Relaxed crystal structures

LaNiSiH (P4/nmm), relaxed in r2SCAN:
{"group": "P4/nmm", "origin": 2, "cell": {"a": 4.021, "c": 7.968}, "sites": [["La", "2c", 0.25, 0.25, 0.3225], ["Ni", "2a", 0.75, 0.25, 0], ["Si", "2c", 0.25, 0.25, 0.8623], ["H", "2b", 0.75, 0.25, 0.5]]}

Na2LiNiH6 (Fm-3m), relaxed in PBE:
{"group": "Fm-3m", "cell": {"a": 7.126}, "sites": [["Na", "8c", 0.25, 0.25, 0.25], ["Li", "4b", 0.5, 0.5, 0.5], ["Ni", "4a", 0, 0, 0], ["H", "24e", 0.2224, 0, 0]]}

K2LiNiH6 (Fm-3m), relaxed in PBE:
{"group": "Fm-3m", "cell": {"a": 7.775}, "sites": [["K", "8c", 0.25, 0.25, 0.25], ["Li", "4b", 0.5, 0.5, 0.5], ["Ni", "4a", 0, 0, 0], ["H", "24e", 0.2058, 0, 0]]}

Mg2NiH6 (Fm-3m), relaxed in PBE:
{"group": "Fm-3m", "cell": {"a": 6.392}, "sites": [["Mg", "8c", 0.25, 0.25, 0.25], ["Ni", "4a", 0, 0, 0], ["H", "24e", 0.2558, 0, 0]]}
